Relaxed structures from a DFT study of the reaction B-O + H2O → B-OH + H-O of one molecule with one B-O bond in borosilicate glass with four B to 15 Si (modelled as Si30B8O72)

They can include metastable forms, forms that only their symmetry keeps from distorting, and reference structures, such as a clean host or a free molecule. Many lattices were held, and may come from another functional. Learned potentials proposed many of the starting structures, and made any amorphous part.

A cell of the film with the gas or its products, at a minimum along the reaction's path (8 B, 2 H, 73 O and 30 Si atoms), relaxed in r2SCAN+rVV10:
113
Lattice="11.5515 0.1572 -0.0974 0.1577 11.8172 0.1142 -0.0971 0.1138 11.9483" pbc="T T T"
O 3.445 4.368 0.161
B 3.504 5.726 0.231
Si 1.074 6.816 0.337
Si 0.17 3.909 0.385
B 1.661 10.488 0.406
O 7.469 10.219 0.455
Si 8.796 11.121 0.457
O 0.343 10.769 0.607
O 6.968 4.677 0.693
O 8.293 0.787 0.92
O 2.545 6.434 0.918
O 4.983 9.665 0.951
O 2.368 9.793 1.349
O 0.196 7.48 1.534
O 9.834 10.432 1.5
B 11.162 10.717 1.64
O 0.262 3.939 2.007
Si 3.822 10.082 1.97
Si 6.799 4.223 2.23
O 3.916 11.683 2.27
Si 7.715 1.242 2.366
O 7.594 2.837 2.472
O 6.23 0.636 2.569
O 5.22 4.131 2.594
O 9.781 6.589 2.901
Si 11.26 7.232 2.927
O 0.182 10.671 2.968
Si 4.76 0.563 3.223
O 2.615 4.083 3.239
O 7.495 5.324 3.164
Si 1.033 4.36 3.368
O 4.024 9.294 3.379
O 8.735 0.658 3.471
O 4.164 1.984 3.647
Si 4.104 3.595 3.64
O 0.766 5.973 3.649
Si 8.861 5.708 3.905
O 11.229 8.496 3.918
Si 11.267 10.08 4.233
O 9.704 4.394 4.338
O 4.99 11.403 4.629
O 0.417 3.604 4.668
B 9.086 11.776 4.737
Si 4.455 9.885 4.837
O 9.849 10.635 4.763
O 4.428 4.136 5.114
B 10.755 4.058 5.162
O 8.475 6.542 5.23
H 1.212 6.603 5.377
O 5.633 9.005 5.49
O 0.822 10.196 5.456
O 8.363 0.413 5.776
O 3.126 9.883 5.779
B 2.017 10.707 5.835
O 1.927 0.178 6.166
O 1.258 7.071 6.236
H 1.946 7.755 6.212
O 6.433 5.227 6.333
O 10.614 4.029 6.511
Si 5.249 4.168 6.503
Si 7.685 6.198 6.609
O 5.895 2.72 6.839
Si 6.407 8.975 6.922
O 7.578 10.073 7.007
O 4.332 0.617 7.154
O 7.128 7.577 7.187
Si 8.176 11.531 7.313
Si 2.751 0.908 7.358
O 2.494 2.501 7.374
O 1.624 4.975 7.48
O 8.697 5.499 7.641
O 4.198 4.53 7.673
Si 10.243 5.027 7.75
B 1.035 6.243 7.701
O 11.181 6.334 7.738
Si 5.566 1.455 7.784
O 6.88 0.568 7.942
O 5.245 9.198 8.022
Si 2.717 3.97 8.052
O 9.449 11.533 8.303
O 1.726 7.11 8.585
O 2.288 0.247 8.754
O 10.379 4.2 9.136
O 1.152 9.708 9.086
O 5.113 1.9 9.266
O 5.402 7.015 9.463
Si 4.935 8.575 9.477
Si 9.8 0.341 9.595
O 11.405 0.296 9.607
Si 1.82 8.317 9.616
O 2.618 3.854 9.662
Si 1.412 11.186 9.726
O 9.363 1.877 9.785
O 3.38 8.687 9.842
Si 9.519 3.408 10.25
O 5.611 4.849 10.338
O 8.034 4.008 10.381
B 5.132 6.114 10.438
O 5.849 9.388 10.517
Si 5.041 1.574 10.845
O 9.297 11.316 10.917
O 1.117 7.949 11.044
Si 2.692 3.329 11.181
Si 6.676 4.031 11.227
O 2.127 10.987 11.178
O 3.558 1.981 11.342
O 5.499 11.864 11.328
O 4.363 6.54 11.506
O 6.132 2.54 11.556
O 1.209 3.036 11.739
O 10.222 3.585 11.709
O 0.271 5.548 11.794
Si 5.887 10.361 11.785

A cell of the film with the gas or its products, at a minimum along the reaction's path (8 B, 2 H, 73 O and 30 Si atoms), relaxed in r2SCAN+rVV10:
113
Lattice="11.5515 0.1572 -0.0974 0.1577 11.8172 0.1142 -0.0971 0.1138 11.9483" pbc="T T T"
O 3.469 4.369 0.178
B 3.525 5.728 0.234
Si 0.183 3.935 0.397
Si 1.111 6.841 0.372
O 7.519 10.232 0.403
B 1.708 10.471 0.396
Si 8.843 11.138 0.432
O 0.392 10.758 0.608
O 6.952 4.668 0.678
O 8.332 0.803 0.894
O 2.582 6.44 0.941
O 5.055 9.68 1.002
O 2.422 9.771 1.329
O 9.872 10.45 1.49
O 0.236 7.5 1.577
B 11.205 10.704 1.635
O 0.252 3.948 2.02
Si 3.856 10.078 1.987
Si 6.805 4.22 2.22
Si 7.733 1.247 2.334
O 3.917 11.682 2.279
O 6.237 0.656 2.493
O 7.616 2.842 2.46
O 5.232 4.131 2.604
O 9.793 6.602 2.905
Si 11.277 7.228 2.955
O 0.232 10.628 2.966
O 7.51 5.328 3.138
Si 4.792 0.567 3.198
O 2.614 4.06 3.231
O 8.734 0.635 3.443
Si 1.037 4.349 3.379
O 4.04 9.3 3.403
O 4.189 1.979 3.644
Si 4.108 3.589 3.639
O 0.771 5.959 3.675
Si 8.865 5.712 3.897
O 11.239 8.476 3.976
Si 11.312 10.073 4.244
O 9.714 4.403 4.331
O 5.09 11.404 4.594
O 0.419 3.587 4.676
B 9.116 11.795 4.727
Si 4.512 9.906 4.843
O 9.921 10.68 4.781
O 4.406 4.129 5.116
B 10.752 4.04 5.16
O 8.457 6.543 5.216
H 1.201 6.565 5.413
O 5.685 9.021 5.499
O 0.898 10.103 5.469
O 8.386 0.442 5.757
O 3.214 9.98 5.809
B 2.061 10.718 5.846
O 1.88 0.193 6.171
H 1.16 7.951 6.174
O 6.361 5.311 6.329
O 1.431 7.018 6.254
O 10.593 3.988 6.506
Si 5.214 4.213 6.509
Si 7.664 6.215 6.598
O 5.906 2.793 6.873
Si 6.452 9.002 6.933
O 7.616 10.108 7.015
O 4.328 0.686 7.082
O 7.189 7.612 7.204
Si 2.745 0.922 7.344
Si 8.194 11.577 7.302
O 2.447 2.506 7.401
O 1.555 4.959 7.527
O 8.657 5.452 7.603
O 11.12 6.36 7.62
O 4.143 4.554 7.666
Si 10.216 5.026 7.711
B 0.99 6.241 7.7
Si 5.559 1.492 7.762
O 6.879 0.609 7.907
O 5.292 9.225 8.035
Si 2.678 3.975 8.073
O 9.469 11.594 8.29
O 2.347 0.211 8.737
O 1.602 7.085 8.653
O 10.384 4.26 9.13
O 1.139 9.709 9.095
O 5.08 1.877 9.253
O 5.409 7.008 9.438
Si 4.94 8.569 9.465
O 11.454 0.334 9.58
Si 9.848 0.384 9.579
Si 1.802 8.315 9.629
O 2.621 3.857 9.684
Si 1.444 11.187 9.716
O 9.412 1.917 9.778
O 3.374 8.663 9.784
Si 9.537 3.451 10.242
O 5.609 4.84 10.317
O 8.042 4.023 10.374
B 5.133 6.108 10.412
O 5.825 9.361 10.545
Si 5.039 1.562 10.835
O 9.365 11.345 10.902
O 1.15 7.992 11.096
Si 2.704 3.333 11.202
Si 6.676 4.028 11.208
O 2.162 10.981 11.166
O 5.502 11.854 11.322
O 3.566 1.98 11.357
O 6.146 2.529 11.521
O 4.363 6.539 11.478
O 10.235 3.633 11.702
O 1.22 3.053 11.766
O 0.301 5.578 11.822
Si 5.913 10.36 11.788

A cell of the film with the gas or its products, at a minimum along the reaction's path (8 B, 2 H, 73 O and 30 Si atoms), relaxed in r2SCAN+rVV10:
113
Lattice="11.5515 0.1572 -0.0974 0.1577 11.8172 0.1142 -0.0971 0.1138 11.9483" pbc="T T T"
O 3.391 4.347 0.127
Si 0.132 3.926 0.343
B 3.475 5.699 0.262
Si 1.119 6.84 0.459
O 7.517 10.344 0.466
B 1.707 10.583 0.478
Si 8.865 11.214 0.491
O 6.91 4.682 0.641
O 0.383 10.821 0.68
O 5.032 9.655 0.839
O 8.367 0.883 0.954
O 2.572 6.386 1.039
O 2.435 9.847 1.37
O 0.217 7.539 1.61
O 9.863 10.493 1.55
B 11.202 10.712 1.703
Si 3.928 10.09 1.916
O 0.165 3.796 1.955
Si 6.722 4.255 2.185
O 4.062 11.689 2.213
Si 7.785 1.305 2.41
O 7.539 2.891 2.485
O 5.135 4.156 2.534
O 6.346 0.612 2.657
O 9.726 6.636 2.87
Si 11.241 7.204 2.974
O 0.242 10.566 3.023
O 7.397 5.4 3.079
Si 4.843 0.556 3.229
O 2.502 3.928 3.195
Si 0.921 4.256 3.314
O 4.176 9.286 3.305
O 8.849 0.766 3.502
O 0.688 5.851 3.542
O 4.232 1.977 3.634
Si 4.032 3.574 3.579
Si 8.768 5.757 3.831
O 11.208 8.424 4.02
O 9.572 4.411 4.242
Si 11.28 10.012 4.293
O 0.256 3.505 4.606
O 4.995 11.402 4.635
O 9.855 10.634 4.737
B 9.162 11.817 4.74
Si 4.498 9.864 4.793
B 10.564 3.914 5.047
O 4.303 4.187 5.039
O 8.352 6.573 5.158
O 5.679 9.021 5.494
O 0.798 10.168 5.541
O 3.134 9.806 5.664
O 8.451 0.449 5.786
B 2.041 10.617 5.837
H 2.307 6.42 5.933
O 6.203 5.421 6.273
O 1.446 6.718 6.256
O 2.168 11.888 6.328
O 10.324 3.709 6.383
Si 5.097 4.279 6.439
Si 7.558 6.253 6.534
O 5.776 2.861 6.827
Si 6.415 9.038 6.942
B 0.775 5.767 6.996
O 10.995 6.104 7.14
O 7.515 10.201 7.073
O 4.451 0.566 7.157
O 7.194 7.66 7.204
O 2.611 2.407 7.32
Si 8.213 11.623 7.332
Si 2.86 0.815 7.361
O 1.357 4.627 7.443
Si 10.028 4.84 7.523
O 8.506 5.372 7.492
O 3.991 4.665 7.56
Si 5.594 1.551 7.757
H 1.932 7.43 7.84
O 6.992 0.799 7.907
Si 2.646 3.869 8.008
O 5.221 9.205 8.023
O 9.472 11.547 8.34
O 2.399 0.255 8.8
O 1.887 7.23 8.794
O 10.274 4.258 9.007
O 5.092 1.965 9.233
O 1.206 9.786 9.261
O 5.36 7.052 9.487
Si 5.009 8.64 9.519
Si 9.85 0.403 9.6
O 11.461 0.416 9.59
O 2.591 3.806 9.61
O 9.362 1.927 9.738
Si 1.963 8.464 9.825
Si 1.47 11.297 9.807
O 3.509 8.907 10.037
Si 9.46 3.47 10.167
O 7.958 4.023 10.306
O 5.531 4.856 10.3
B 5.065 6.127 10.431
O 6.058 9.409 10.468
Si 5.012 1.583 10.802
O 9.397 11.402 10.963
Si 2.649 3.311 11.141
Si 6.614 4.04 11.176
O 1.248 8 11.201
O 5.503 11.869 11.233
O 3.526 1.97 11.309
O 2.159 11.169 11.274
O 6.093 2.546 11.531
O 4.296 6.532 11.504
O 10.174 3.702 11.601
O 1.147 3.046 11.658
Si 5.969 10.399 11.73
O 0.296 5.594 11.872

A cell of the film after the reaction (8 B, 2 H, 73 O and 30 Si atoms), relaxed in r2SCAN+rVV10:
113
Lattice="11.5515 0.1572 -0.0974 0.1577 11.8172 0.1142 -0.0971 0.1138 11.9483" pbc="T T T"
O 3.388 4.319 0.141
Si 0.118 3.941 0.341
B 3.475 5.672 0.267
B 1.731 10.555 0.448
Si 1.131 6.842 0.465
O 7.534 10.37 0.494
Si 8.883 11.237 0.496
O 6.893 4.659 0.632
O 0.412 10.816 0.669
O 5.07 9.615 0.87
O 8.389 0.911 0.95
O 2.576 6.367 1.044
O 2.459 9.821 1.34
O 0.234 7.54 1.628
O 9.89 10.522 1.554
B 11.233 10.711 1.692
Si 3.941 10.062 1.917
O 0.144 3.814 1.955
Si 6.709 4.26 2.185
O 4.075 11.663 2.195
Si 7.79 1.318 2.405
O 7.53 2.9 2.503
O 6.358 0.607 2.636
O 5.125 4.171 2.55
O 9.714 6.691 2.888
O 7.398 5.421 3.048
Si 11.247 7.201 2.984
O 0.281 10.531 3.012
Si 4.853 0.544 3.205
O 2.484 3.909 3.194
Si 0.907 4.242 3.322
O 4.155 9.274 3.322
O 8.858 0.775 3.494
O 4.226 1.963 3.587
Si 4.018 3.561 3.578
O 0.662 5.836 3.572
Si 8.749 5.789 3.827
O 11.275 8.402 4.075
O 9.565 4.454 4.245
Si 11.301 10.015 4.289
O 0.224 3.472 4.594
O 5.016 11.394 4.616
O 9.872 10.635 4.708
B 9.177 11.822 4.726
Si 4.498 9.866 4.799
B 10.539 3.905 5.037
O 4.283 4.124 5.052
O 8.3 6.6 5.145
O 5.664 9.016 5.513
O 0.808 10.155 5.555
O 3.142 9.85 5.686
O 8.475 0.445 5.777
B 2.043 10.651 5.839
H 0.927 7.44 5.904
O 1.983 0.118 6.18
O 6.116 5.492 6.25
O 1.446 6.752 6.348
O 10.29 3.673 6.369
Si 5.049 4.316 6.452
Si 7.503 6.263 6.517
O 5.791 2.941 6.89
B 0.7 5.818 7.019
Si 6.411 9.041 6.954
O 4.419 0.666 7.102
O 10.894 6.099 7.073
O 7.503 10.213 7.053
O 7.203 7.67 7.221
Si 2.826 0.868 7.336
O 2.513 2.449 7.334
Si 8.198 11.634 7.318
O 8.428 5.319 7.438
O 1.29 4.705 7.518
Si 9.959 4.817 7.487
O 3.938 4.684 7.569
Si 5.582 1.593 7.754
O 6.972 0.818 7.866
H 2.195 7.224 7.936
Si 2.585 3.914 8.023
O 5.24 9.21 8.059
O 9.443 11.542 8.339
O 2.404 0.235 8.759
O 2.026 7.123 8.892
O 10.217 4.28 8.985
O 5.083 1.931 9.249
O 1.283 9.716 9.204
O 11.47 0.32 9.545
O 5.397 7.039 9.511
Si 9.864 0.38 9.588
O 2.569 3.808 9.625
Si 5.055 8.629 9.552
O 9.434 1.919 9.729
Si 2.034 8.42 9.843
Si 1.497 11.236 9.757
O 3.563 8.9 10.092
Si 9.451 3.463 10.157
O 7.927 3.944 10.303
O 5.519 4.826 10.292
B 5.07 6.102 10.434
O 6.113 9.391 10.499
Si 4.98 1.551 10.815
O 9.404 11.406 10.964
Si 2.63 3.297 11.147
Si 6.587 4 11.178
O 1.264 8.01 11.213
O 2.171 11.119 11.232
O 3.488 1.942 11.303
O 5.476 11.837 11.253
O 4.294 6.503 11.504
O 6.049 2.518 11.559
O 10.16 3.735 11.587
O 1.126 3.045 11.669
Si 5.989 10.385 11.756
O 0.293 5.608 11.873

A cell of the film with the gas or its products, at a minimum along the reaction's path (8 B, 2 H, 73 O and 30 Si atoms), relaxed in r2SCAN+rVV10:
113
Lattice="11.5515 0.1572 -0.0974 0.1577 11.8172 0.1142 -0.0971 0.1138 11.9483" pbc="T T T"
O 3.409 4.512 0.132
B 3.544 5.872 0.228
H 7.225 6.522 0.171
Si 0.189 3.868 0.348
Si 1.014 6.85 0.28
O 7.407 10.184 0.363
B 1.594 10.522 0.376
Si 8.755 11.066 0.389
O 0.268 10.767 0.563
O 7.113 4.593 0.72
O 2.521 6.597 0.811
O 8.282 0.734 0.863
O 4.915 9.727 0.903
O 2.301 9.814 1.306
O 9.769 10.335 1.423
O 0.123 7.545 1.452
B 11.086 10.665 1.588
Si 3.75 10.099 1.941
O 0.266 3.802 1.964
Si 6.86 4.141 2.25
Si 7.683 1.164 2.309
O 3.824 11.696 2.263
O 6.155 0.647 2.403
O 7.649 2.757 2.514
O 5.269 4.055 2.538
O 11.644 10.795 2.818
O 9.751 6.635 2.853
Si 11.262 7.234 2.858
O 2.639 4.064 3.125
Si 4.735 0.557 3.162
O 7.518 5.276 3.174
Si 1.055 4.342 3.277
O 3.986 9.299 3.335
O 8.635 0.469 3.404
O 0.764 5.937 3.431
O 4.162 1.968 3.642
Si 4.111 3.578 3.572
Si 8.883 5.734 3.882
O 11.273 8.455 3.906
Si 11.255 10.041 4.202
O 9.77 4.448 4.303
O 5.069 11.379 4.541
O 0.48 3.636 4.63
B 9.023 11.652 4.698
Si 4.438 9.898 4.787
O 9.819 10.537 4.759
O 4.419 4.157 5.032
B 10.825 4.103 5.113
O 8.48 6.57 5.203
O 0.81 10.25 5.391
O 5.584 8.988 5.463
O 8.295 0.328 5.719
O 3.132 10.019 5.727
B 1.99 10.775 5.792
O 1.847 0.239 6.167
O 6.448 5.205 6.24
Si 5.239 4.179 6.417
O 10.674 4.073 6.465
Si 7.665 6.2 6.561
O 5.862 2.725 6.77
Si 6.327 8.944 6.908
O 7.499 10.039 7.038
O 4.278 0.647 7.119
O 7.063 7.547 7.168
Si 2.702 0.961 7.334
O 2.473 2.563 7.341
Si 8.113 11.501 7.28
O 4.196 4.576 7.58
O 1.612 5.04 7.568
O 8.681 5.484 7.588
Si 5.528 1.475 7.731
Si 10.208 4.987 7.719
O 11.14 6.322 7.84
O 6.834 0.575 7.892
Si 2.754 4.007 8.037
B 0.954 6.154 7.999
O 5.148 9.171 7.991
O 9.401 11.523 8.253
O 1.638 7.237 8.463
O 2.245 0.334 8.751
O 10.378 4.116 9.067
O 1.075 9.801 9.058
O 5.091 1.95 9.211
Si 4.817 8.546 9.44
Si 9.736 0.333 9.549
O 5.23 6.997 9.462
O 11.342 0.372 9.575
O 2.689 3.897 9.636
Si 1.721 8.402 9.569
Si 1.357 11.272 9.707
O 9.246 1.85 9.762
O 3.274 8.742 9.841
Si 9.514 3.37 10.211
O 8.076 4.065 10.341
O 5.627 4.893 10.454
O 5.774 9.347 10.492
B 5.4 6.262 10.642
Si 5.07 1.621 10.792
O 9.257 11.261 10.85
O 0.966 7.936 10.933
Si 2.749 3.424 11.171
Si 6.733 4.027 11.211
O 6.934 6.918 11.207
H 6.867 7.891 11.158
O 2.063 11.06 11.161
O 5.466 11.881 11.222
O 3.642 2.096 11.37
O 6.235 2.509 11.482
O 10.259 3.519 11.645
O 1.259 3.059 11.666
O 4.527 6.645 11.712
Si 5.81 10.39 11.721
O 0.247 5.535 11.815

A cell of the film after the reaction (8 B, 2 H, 73 O and 30 Si atoms), relaxed in r2SCAN+rVV10:
113
Lattice="11.5515 0.1572 -0.0974 0.1577 11.8172 0.1142 -0.0971 0.1138 11.9483" pbc="T T T"
O 3.29 4.688 0.119
Si 0.941 6.918 0.188
H 7.042 7.503 0.23
Si 0.264 3.861 0.25
O 4.743 6.579 0.261
B 3.513 6.009 0.355
O 7.318 10.386 0.425
B 1.54 10.56 0.426
Si 8.682 11.237 0.475
O 0.231 10.864 0.627
O 2.466 6.811 0.723
O 7.566 3.968 0.894
O 4.852 9.773 0.921
O 8.28 0.87 1.067
O 11.582 7.784 1.237
O 2.224 9.807 1.342
O 9.71 10.407 1.415
B 11.016 10.742 1.626
O 0.403 3.722 1.863
Si 3.679 10.108 1.961
O 6.018 0.691 2.338
O 3.693 11.71 2.279
O 5.356 3.987 2.431
Si 6.989 3.958 2.388
Si 7.578 1.09 2.513
Si 11.242 7.284 2.747
O 9.709 6.751 2.801
O 11.531 10.857 2.879
Si 4.62 0.595 3.137
O 7.59 2.608 3.071
O 2.728 4.215 3.092
Si 1.116 4.379 3.168
O 7.545 5.248 3.16
O 0.745 5.958 3.222
O 3.94 9.332 3.368
Si 4.175 3.62 3.494
O 4.055 2.016 3.601
O 8.534 11.928 3.609
Si 8.881 5.825 3.832
O 11.372 8.448 3.85
Si 11.22 10.008 4.226
O 9.847 4.606 4.273
O 0.54 3.721 4.547
O 4.997 11.444 4.533
Si 4.37 9.968 4.812
O 9.754 10.326 4.834
B 8.882 11.379 4.792
O 4.614 4.178 4.936
B 10.909 4.232 5.054
O 8.403 6.672 5.132
O 0.737 10.273 5.432
O 5.518 9.078 5.519
O 3.064 10.094 5.747
B 1.903 10.815 5.848
O 8.346 11.895 5.93
O 1.716 0.262 6.272
Si 5.408 4.026 6.328
O 6.753 4.895 6.255
O 10.778 4.212 6.411
Si 7.7 6.17 6.504
O 5.846 2.499 6.638
Si 6.217 8.85 6.96
O 4.179 0.521 7.114
O 6.756 7.329 7.109
O 7.507 9.786 7.216
O 2.567 2.612 7.309
Si 2.649 0.993 7.375
Si 8.04 11.299 7.396
O 4.412 4.529 7.501
O 1.838 5.132 7.465
O 8.855 5.745 7.54
Si 5.461 1.327 7.68
Si 10.349 5.147 7.662
O 11.358 6.418 7.773
O 6.704 0.358 7.941
B 1.171 6.234 7.918
Si 2.929 4.057 7.971
O 5.067 9.094 8.067
O 1.849 7.312 8.4
O 9.326 11.425 8.352
O 2.188 0.504 8.845
H 5.693 6.55 8.858
O 10.461 4.276 9.012
O 1.262 9.861 9.002
O 5.003 1.931 9.107
O 9.353 1.958 9.523
O 11.297 0.278 9.607
Si 9.703 0.387 9.553
O 2.881 4.025 9.573
O 5.152 6.926 9.564
Si 1.789 8.433 9.559
Si 4.825 8.514 9.56
Si 1.369 11.312 9.742
Si 9.596 3.447 10.093
O 3.307 8.672 10.063
O 8.141 4.114 10.277
O 5.79 9.342 10.55
Si 5.088 1.622 10.695
O 0.852 7.949 10.797
O 9.149 11.539 10.941
Si 2.842 3.562 11.111
O 5.737 4.871 11.07
O 5.294 11.868 11.137
O 6.435 2.328 11.223
O 2.028 11.08 11.211
Si 6.957 3.854 11.335
O 3.801 2.298 11.391
O 1.336 3.116 11.486
O 10.346 3.495 11.534
B 5.759 6.153 11.594
O 6.973 6.761 11.733
Si 5.745 10.435 11.73
O 0.253 5.555 11.798

A cell of the film after the gas was taken out (8 B, 72 O and 30 Si atoms), relaxed in r2SCAN+rVV10:
110
Lattice="11.5515 0.1572 -0.0974 0.1577 11.8172 0.1142 -0.0971 0.1138 11.9483" pbc="T T T"
O 3.432 4.359 0.195
B 3.472 5.723 0.21
Si 1.045 6.828 0.321
Si 0.149 3.89 0.361
O 7.469 10.2 0.399
B 1.656 10.495 0.369
Si 8.801 11.095 0.402
O 0.336 10.765 0.564
O 6.919 4.692 0.652
O 8.308 0.773 0.844
O 2.52 6.444 0.888
O 4.987 9.649 0.939
O 2.365 9.782 1.294
O 0.172 7.539 1.49
O 9.829 10.411 1.456
B 11.157 10.697 1.597
Si 3.809 10.071 1.941
O 0.246 3.848 1.976
Si 6.8 4.221 2.191
O 3.899 11.674 2.223
Si 7.715 1.239 2.283
O 6.215 0.659 2.445
O 7.614 2.838 2.393
O 5.232 4.124 2.588
O 9.77 6.646 2.866
Si 11.274 7.248 2.894
O 0.184 10.649 2.919
Si 4.771 0.557 3.148
O 7.51 5.325 3.109
O 2.608 4.05 3.168
Si 1.03 4.352 3.309
O 8.704 0.633 3.403
O 3.998 9.296 3.354
O 0.763 5.949 3.495
O 4.167 1.967 3.594
Si 4.089 3.576 3.596
Si 8.864 5.74 3.853
O 11.262 8.487 3.92
Si 11.282 10.077 4.2
O 9.724 4.435 4.283
O 5.065 11.395 4.544
O 0.43 3.628 4.641
O 9.85 10.632 4.705
B 9.082 11.768 4.674
Si 4.454 9.908 4.796
O 4.374 4.099 5.084
B 10.768 4.094 5.109
O 8.448 6.552 5.184
O 0.824 10.248 5.415
O 5.616 9.012 5.461
O 8.373 0.423 5.716
O 3.151 10.01 5.745
B 2.011 10.772 5.798
O 1.879 0.244 6.151
O 6.341 5.308 6.256
O 10.604 4.064 6.461
Si 5.19 4.219 6.463
Si 7.63 6.223 6.546
O 5.876 2.812 6.875
Si 6.395 8.999 6.886
O 7.554 10.109 6.968
O 4.315 0.691 7.091
O 7.141 7.612 7.157
Si 2.732 0.945 7.331
Si 8.166 11.563 7.257
O 2.455 2.539 7.386
O 4.118 4.613 7.609
O 1.516 4.975 7.632
O 8.611 5.46 7.572
Si 10.144 4.985 7.712
Si 5.551 1.5 7.755
O 11.077 6.325 7.822
O 6.875 0.622 7.87
B 0.887 6.119 8.03
O 5.242 9.214 7.995
Si 2.702 3.984 8.077
O 9.435 11.553 8.254
O 1.602 7.171 8.514
O 2.299 0.266 8.73
O 10.308 4.15 9.082
O 1.109 9.75 9.078
O 5.087 1.884 9.251
O 5.367 7.001 9.41
Si 4.91 8.565 9.43
Si 9.785 0.336 9.557
O 11.394 0.351 9.564
Si 1.773 8.359 9.584
O 2.68 3.88 9.684
Si 1.4 11.23 9.701
O 9.296 1.85 9.788
O 3.343 8.671 9.76
Si 9.47 3.383 10.232
O 5.57 4.833 10.293
O 7.998 4.011 10.357
B 5.086 6.099 10.381
O 5.805 9.358 10.499
Si 5.027 1.556 10.831
O 9.314 11.266 10.863
O 1.089 7.928 10.996
O 2.121 11.017 11.146
Si 2.698 3.325 11.196
Si 6.636 4.031 11.196
O 3.55 1.968 11.347
O 5.487 11.845 11.301
O 4.302 6.527 11.436
O 6.114 2.534 11.533
O 1.19 3.039 11.679
O 10.202 3.577 11.668
O 0.242 5.546 11.803
Si 5.875 10.341 11.759

A cell of the film with the gas or its products, at a minimum along the reaction's path (8 B, 2 H, 73 O and 30 Si atoms), relaxed in r2SCAN+rVV10:
113
Lattice="11.9836 0.0909 0.2505 0.0905 11.5842 0.0179 0.25 0.0179 11.8101" pbc="T T T"
O 1.439 0.205 0.232
Si 0.644 1.611 0.18
O 9.157 2.63 0.215
Si 3.226 8.062 0.22
O 6.957 8.158 0.578
O 2.303 9.331 0.592
O 11.093 1.427 0.811
O 11.673 9.993 0.867
B 10.114 2.323 1.138
Si 8.46 8.059 1.11
O 9.243 11.055 1.114
O 1.31 2.684 1.168
B 10.162 6.027 1.171
O 8.893 6.534 1.397
O 3.226 7.02 1.465
O 11.004 5.833 2.204
O 10.159 2.926 2.346
O 8.587 8.923 2.487
O 3.472 2.888 2.592
Si 8.798 10.535 2.601
Si 1.857 2.904 2.661
O 7.435 11.247 3.01
O 5.847 3.763 3.093
Si 3.41 7.251 3.061
O 1.377 4.36 3.193
O 5.31 1.142 3.293
O 3.097 8.797 3.381
Si 4.774 2.629 3.499
O 4.925 6.907 3.539
B 10.747 5.892 3.556
O 1.321 1.765 3.661
B 7.018 4.188 3.667
O 9.93 10.904 3.66
O 8.06 3.332 3.777
Si 9.679 3.334 3.832
O 2.367 6.372 3.91
O 5.253 10.172 4.01
Si 6.185 11.495 3.971
O 10.244 4.809 4.21
B 2.041 5.078 4.151
O 7.085 5.464 4.155
O 11.031 7.041 4.232
O 2.916 11.281 4.209
Si 3.706 9.89 4.382
O 0.319 11.084 4.411
Si 1.476 0.477 4.6
Si 5.826 6.309 4.746
O 10.229 2.273 4.892
Si 10.772 10.827 5.029
O 4.421 2.814 5.073
O 2.418 4.482 5.327
O 6.534 0.231 5.484
Si 10.627 7.725 5.641
O 10.763 9.32 5.58
O 4.902 5.356 5.67
O 6.449 7.472 5.67
Si 3.896 4.11 5.888
O 3.576 9.319 5.899
O 9.091 7.353 6
O 10.091 0.247 6.132
B 9.882 1.646 6.09
O 1.601 0.9 6.153
O 7.777 9.621 6.346
Si 7.715 8.014 6.516
O 8.756 2.151 6.764
O 11.636 7.194 6.792
Si 6.863 10.875 6.807
O 11.151 2.204 7.275
O 3.83 3.701 7.428
Si 3.977 9.756 7.409
O 5.475 10.329 7.42
Si 1.731 0.437 7.681
H 10.785 2.931 7.808
H 11.27 1.439 7.878
O 2.953 10.905 7.896
O 7.491 0.144 7.951
Si 7.994 1.667 8.091
O 7.541 7.701 8.089
O 0.363 11.424 8.194
O 6.736 2.672 8.298
Si 11.98 7.48 8.339
O 1.571 7.3 8.359
O 3.883 8.518 8.433
O 2.112 1.734 8.544
O 3.738 5.926 8.741
O 11.494 8.985 8.727
O 6.848 5.279 8.75
Si 3.685 4.334 8.899
Si 3.013 7.319 9.071
O 11.238 6.348 9.212
Si 7.375 6.695 9.326
O 8.939 1.786 9.435
Si 6.472 3.835 9.388
B 1.765 2.588 9.542
Si 11.933 10.334 9.491
O 2.316 3.834 9.603
O 4.921 3.831 9.82
O 9.941 4.132 9.866
O 8.775 6.491 10.117
Si 10.185 5.705 10.229
O 1.255 9.98 10.182
O 6.29 7.309 10.354
O 0.864 2.204 10.484
Si 8.965 2.995 10.527
O 10.717 10.797 10.475
O 7.447 3.573 10.658
O 2.894 7.416 10.68
B 6.182 8.018 11.515
O 10.813 5.744 11.716
O 4.99 8.598 11.828
O 9.757 8.731 11.846
Si 1.397 10.258 11.789
Si 10.466 10.193 11.968
